Relaxed structures from a DFT study of gaseous GeCl3(OPh); name: trichloro(phenoxy)germane

They can include metastable forms and fragments. An ion may have rearranged or come apart. Learned potentials proposed many of the starting structures.

The neutral form of GeCl3(OPh) (6 C, 3 Cl, 1 Ge, 5 H and 1 O atoms, singlet), relaxed in ωB97X-D3(BJ):
16
pbc="F F F"
Ge 2.611 0.685 0.892
Cl 4.651 0.185 0.789
Cl 2.302 2.658 0.2
Cl 1.917 0.551 2.883
C -0.164 0.394 -1.268
C -1.551 0.44 -1.408
C -2.373 -0.285 -0.542
C -1.802 -1.062 0.468
C -0.415 -1.116 0.618
C 0.394 -0.385 -0.253
O 1.777 -0.466 -0.133
H 0.495 0.951 -1.938
H -1.993 1.048 -2.202
H -3.46 -0.245 -0.655
H -2.439 -1.633 1.148
H 0.05 -1.72 1.401

The cation of GeCl3(OPh) (6 C, 3 Cl, 1 Ge, 5 H and 1 O atoms, charge +1, doublet), relaxed in ωB97X-D3(BJ):
16
pbc="F F F"
Ge 2.851 0.808 0.652
Cl 4.39 -0.22 1.583
Cl 3.189 1.238 -1.364
Cl 2.135 2.446 1.732
C -0.274 0.826 -0.414
C -1.575 0.808 -0.845
C -2.377 -0.354 -0.666
C -1.857 -1.515 -0.042
C -0.559 -1.524 0.399
C 0.265 -0.349 0.223
O 1.479 -0.431 0.665
H 0.349 1.712 -0.547
H -2.004 1.689 -1.33
H -3.413 -0.347 -1.018
H -2.491 -2.395 0.084
H -0.108 -2.392 0.886

The anion of GeCl3(OPh) (6 C, 3 Cl, 1 Ge, 5 H and 1 O atoms, charge -1, doublet), relaxed in ωB97X-D3(BJ):
16
pbc="F F F"
Ge 2.236 -2.025 0.577
Cl 4.238 -1.471 1.638
Cl 1.095 -2.972 2.247
Cl 1.012 -2.763 -1.286
C -0.769 -0.416 0.461
C -1.954 0.17 0.018
C -1.94 1.363 -0.712
C -0.711 1.964 -1.002
C 0.48 1.383 -0.568
C 0.465 0.186 0.168
O 1.645 -0.303 0.604
H -0.784 -1.348 1.029
H -2.907 -0.317 0.249
H -2.875 1.816 -1.055
H -0.678 2.895 -1.577
H 1.449 1.839 -0.791

The neutral form of GeCl2(OPh) (6 C, 2 Cl, 1 Ge, 5 H and 1 O atoms, doublet), relaxed in ωB97X-D3(BJ):
15
pbc="F F F"
Ge -2.51 1.005 1.486
Cl -1.746 -0.225 3.079
Cl -3.263 2.834 2.302
C 0.891 0.269 0.665
C 1.8 -0.642 0.126
C 1.555 -1.236 -1.115
C 0.395 -0.912 -1.82
C -0.52 0 -1.292
C -0.266 0.586 -0.05
O -1.151 1.52 0.463
H 1.065 0.741 1.635
H 2.708 -0.891 0.683
H 2.27 -1.95 -1.532
H 0.198 -1.371 -2.793
H -1.428 0.273 -1.836

The cation of GeCl2(OPh) (6 C, 2 Cl, 1 Ge, 5 H and 1 O atoms, charge +1, singlet), relaxed in ωB97X-D3(BJ):
15
pbc="F F F"
Ge -2.062 2.17 -0.406
Cl -2.744 4.029 -0.892
Cl -3.342 0.69 0.186
C 0.617 0.399 1.091
C 1.171 -0.849 1.386
C 1.234 -1.841 0.405
C 0.75 -1.594 -0.881
C 0.192 -0.352 -1.196
C 0.142 0.611 -0.196
O -0.391 1.902 -0.518
H 0.573 1.194 1.841
H 1.558 -1.042 2.39
H 1.669 -2.815 0.644
H 0.808 -2.368 -1.65
H -0.175 -0.134 -2.203

The anion of GeCl2(OPh) (6 C, 2 Cl, 1 Ge, 5 H and 1 O atoms, charge -1, singlet), relaxed in ωB97X-D3(BJ):
15
pbc="F F F"
Ge -3.192 0.83 1.144
Cl -3.268 1.719 -0.986
Cl -3.508 -1.375 0.539
C 0.989 0.489 1.175
C 2.117 0.05 0.483
C 1.99 -0.552 -0.773
C 0.711 -0.702 -1.318
C -0.426 -0.266 -0.637
C -0.303 0.34 0.628
O -1.339 0.785 1.348
H 1.076 0.961 2.158
H 3.108 0.18 0.932
H 2.874 -0.898 -1.318
H 0.589 -1.171 -2.3
H -1.416 -0.389 -1.075
